Relaxed surfaces of TeS3Zn4 (I-42m)

Miller indices refer to the conventional cell with roughly a = 5.6 Å, c = 11.1 Å. A slab's termination, or an adsorbate's site, needn't be the most stable one. Unless it was free, the lattice is the bulk crystal's, which may come from another functional.

A (102) slab (18 S, 6 Te and 24 Zn atoms), relaxed in r2SCAN+rVV10:
48
Lattice="5.5526 0 0 0 15.675 0 0 0 24.3333" pbc="T T F"
Te 2.817 1.917 6.861
S 2.8 5.813 7.19
S 2.813 9.885 7.174
S 2.738 13.609 7.236
Zn 1.942 7.855 7.615
Zn 1.565 3.988 7.696
Zn 1.662 11.707 7.836
Zn 1.66 15.519 7.795
Zn 4.186 13.69 9.043
Zn 4.115 1.891 9.139
S 5.461 3.84 9.249
Zn 4.02 5.695 9.157
Te 5.48 7.83 9.187
Zn 3.962 9.93 9.175
S 5.462 11.732 9.299
S 5.465 15.648 9.266
S 2.696 1.901 11.086
Zn 1.431 3.881 11.069
S 2.71 5.84 11.127
S 2.705 9.755 11.191
Te 2.703 13.699 11.193
Zn 1.16 0.107 11.261
Zn 1.406 7.782 11.319
Zn 1.22 11.585 11.28
Zn 4.182 9.769 13.015
Zn 3.936 1.769 13.072
Te 5.48 3.853 13.141
Zn 3.996 5.967 13.054
S 5.481 7.796 13.142
S 5.486 11.711 13.206
S 5.472 15.651 13.247
Zn 4.207 13.671 13.264
S 2.686 5.82 15.034
S 2.689 1.904 15.067
Te 2.703 9.722 15.146
S 2.684 13.711 15.084
Zn 1.185 7.622 15.158
Zn 1.244 11.856 15.176
Zn 1.339 15.66 15.194
Zn 1.409 3.862 15.29
Zn 4.436 2.033 16.539
Zn 4.438 5.845 16.497
Zn 4.342 13.564 16.637
Zn 4.719 9.697 16.718
S 5.514 3.943 17.098
S 0.024 11.738 17.143
S 0.036 7.666 17.159
Te 0.04 15.634 17.472

A (110) slab (9 S, 3 Te and 12 Zn atoms), relaxed in r2SCAN+rVV10 with the first 8 atoms held:
24
Lattice="6.7831 0 0 -2.2379 6.4033 0 0 0 24.2291" pbc="T T F"
Zn 3.471 2.351 11.056
S 3.392 0 11.21
S -1.119 3.202 11.21
Zn -1.039 5.553 11.363
S 0 0 13.173
Zn -0.151 2.327 13.173
Te 2.273 3.202 13.173
Zn 2.299 5.778 13.173
S -1.051 3.119 7.218
S 1.254 6.367 7.218
Zn -0.701 5.312 7.576
Zn 3.727 2.169 7.754
Zn 0.009 2.582 9.215
S 2.272 3.202 9.205
Zn 2.111 5.543 9.215
Te 6.77 0.009 9.255
S 3.359 0.029 15.092
S 5.626 3.223 15.092
Zn -1.126 5.614 15.123
Zn 3.449 2.367 15.375
Zn 0.321 2.314 16.567
Zn 2.467 5.337 16.567
S 2.296 3.185 17.195
Te -2.136 6.331 17.436
